Relaxed surfaces of MgIn2Te4 (R-3m)

Miller indices refer to the conventional cell with roughly a = 4.3 Å, c = 43.0 Å. A slab's termination, or an adsorbate's site, needn't be the most stable one. Unless it was free, the lattice is the bulk crystal's, which may come from another functional.

A (02-21) slab (18 In, 9 Mg and 36 Te atoms), relaxed in r2SCAN+rVV10:
63
Lattice="4.3875 0 0 -2.1937 28.5356 0 0 0 31.924" pbc="T T F"
Te 0 15.471 6.813
Te 2.194 8.713 7.948
In 0 17.755 8.147
Mg 2.194 14.252 8.417
Te 2.194 19.458 8.73
Te 0 1.111 8.755
In 0 9.83 9.175
Te 0 12.623 9.426
Te 0 22.884 9.765
In 0 3.468 9.952
Mg 0 28.43 10.356
Te 2.194 5.141 10.581
Te 2.194 15.62 10.958
In 2.194 23.978 11.045
Te 2.194 26.769 11.324
In 2.194 18.306 11.397
Te 0 8.532 11.802
Mg 0 13.885 12.064
Te 0 19.595 12.611
Te 2.194 1.231 12.888
In 2.194 9.751 13.084
In 2.194 3.932 13.241
Te 2.194 12.467 13.335
Te 2.194 22.749 13.694
Mg 2.194 28.066 13.981
Te 0 5.197 14.483
Te 0 15.336 14.7
In 0 18.025 15.029
In 0 23.985 14.95
Te 0 26.681 15.291
Te 2.194 8.399 15.616
Mg 2.194 13.846 15.962
Te 2.194 19.293 16.308
Te 0 1.011 16.633
In 0 9.667 16.895
In 0 3.707 16.974
Te 0 12.356 17.224
Te 0 22.496 17.441
Mg 0 28.162 17.943
Te 2.194 4.944 18.23
Te 2.194 15.225 18.588
In 2.194 23.761 18.683
In 2.194 17.942 18.84
Te 2.194 26.461 19.036
Te 0 8.098 19.313
Mg 0 13.807 19.86
Te 0 19.161 20.122
In 2.194 9.386 20.527
Te 2.194 0.924 20.6
In 2.194 3.714 20.879
Te 2.194 12.072 20.966
Te 2.194 22.551 21.343
Mg 2.194 27.798 21.568
In 0 24.224 21.972
Te 0 4.808 22.159
Te 0 15.069 22.498
In 0 17.862 22.749
Te 2.194 8.234 23.194
Te 0 26.582 23.168
Mg 2.194 13.44 23.507
In 0 9.937 23.777
Te 2.194 18.979 23.976
Te 0 12.221 25.111
